Relaxed surfaces of W4O8I3Br7Li2 (P-1)

Miller indices refer to the conventional cell with roughly a = 20.4 Å, b = 7.7 Å, c = 7.5 Å, alpha = 90.0°, beta = 95.2°, gamma = 95.2°. A slab's termination, or an adsorbate's site, needn't be the most stable one. Unless it was free, the lattice is the bulk crystal's, which may come from another functional.

A (100) slab (14 Br, 6 I, 4 Li, 16 O and 8 W atoms), relaxed in r2SCAN with the first 19 atoms held:
48
Lattice="7.7525 0 0 -0.0013 7.4942 0 0 0 31.6656" pbc="T T F"
W 3.425 0.003 13.231
O 3.221 1.882 13.243
O 1.181 3.712 13.244
W 2.94 3.75 13.225
W 6.815 3.706 13.238
O 5.058 3.795 13.249
O 3.14 5.63 13.241
O 1.302 0.049 13.263
O 7.002 1.882 13.259
O 7.111 5.628 13.261
O 5.177 7.459 13.257
W 7.302 7.453 13.254
Br 7.071 0.044 15.716
I 3.182 0.005 15.924
I 3.152 3.76 15.916
I 7.042 3.804 15.925
I 1.271 1.838 19.143
I 5.131 5.637 19.143
I 5.161 1.882 19.151
Li 2.421 0.028 7.398
Li 6.296 0.027 7.394
Br 0.494 1.902 7.393
Br 4.372 1.898 7.38
Li 2.42 3.775 7.418
Li 6.294 3.774 7.404
Br 4.373 5.647 7.381
Br 0.496 5.65 7.395
Br 3.187 0.011 10.781
Br 7.073 0.051 10.806
Br 3.189 3.756 10.772
Br 7.063 3.803 10.789
Br 1.241 5.598 19.353
O 1.194 0.018 21.807
O 5.172 0.017 21.828
O 3.254 1.847 21.817
W 1.497 1.943 21.83
W 5.372 1.905 21.844
O 7.131 1.938 21.823
O 1.314 3.764 21.809
O 5.087 3.765 21.826
O 7.009 5.593 21.805
W 1.007 5.69 21.814
O 3.133 5.686 21.811
W 4.885 5.652 21.839
Br 1.268 1.842 24.278
Br 5.141 1.886 24.296
Br 1.25 5.593 24.26
Br 5.135 5.631 24.286

A (100) slab (14 Br, 6 I, 4 Li, 16 O and 8 W atoms), relaxed in r2SCAN:
48
Lattice="7.7525 0 0 -0.0013 7.4942 0 0 0 31.7943" pbc="T T F"
I 1.211 1.849 7.359
I 5.091 1.89 7.365
I 5.05 5.637 7.357
Br 1.168 5.605 7.579
O 1.128 0.024 10.027
O 5.098 0.021 10.04
W 1.427 1.949 10.047
O 3.184 1.857 10.037
O 7.061 1.938 10.039
O 1.238 3.769 10.03
O 5.023 3.769 10.04
O 6.937 5.603 10.025
W 0.936 5.696 10.035
O 3.062 5.685 10.03
W 5.302 1.907 10.056
W 4.814 5.655 10.051
Br 1.182 1.848 12.495
Br 5.058 1.889 12.509
Br 1.167 5.599 12.482
Br 5.049 5.636 12.501
Br 0 0 15.897
Br 3.876 0 15.897
Li 1.941 1.874 15.889
Li 5.814 1.873 15.87
Br -0.001 3.747 15.897
Br 3.876 3.747 15.897
Li 1.937 5.621 15.924
Li 5.811 5.62 15.906
Br 2.702 1.858 19.293
Br 6.584 1.896 19.312
Br 2.693 5.605 19.285
Br 6.569 5.647 19.299
W 2.937 1.84 21.743
W 6.325 5.545 21.748
W 2.449 5.587 21.739
O 4.689 1.809 21.764
W 6.815 1.798 21.759
O 0.814 1.891 21.77
O 2.729 3.726 21.754
O 6.513 3.725 21.764
O 0.69 5.556 21.756
O 4.567 5.637 21.757
O 2.653 7.473 21.754
O 6.623 7.47 21.767
Br 6.583 1.889 24.215
I 2.702 1.857 24.437
I 2.66 5.605 24.429
I 6.54 5.645 24.435
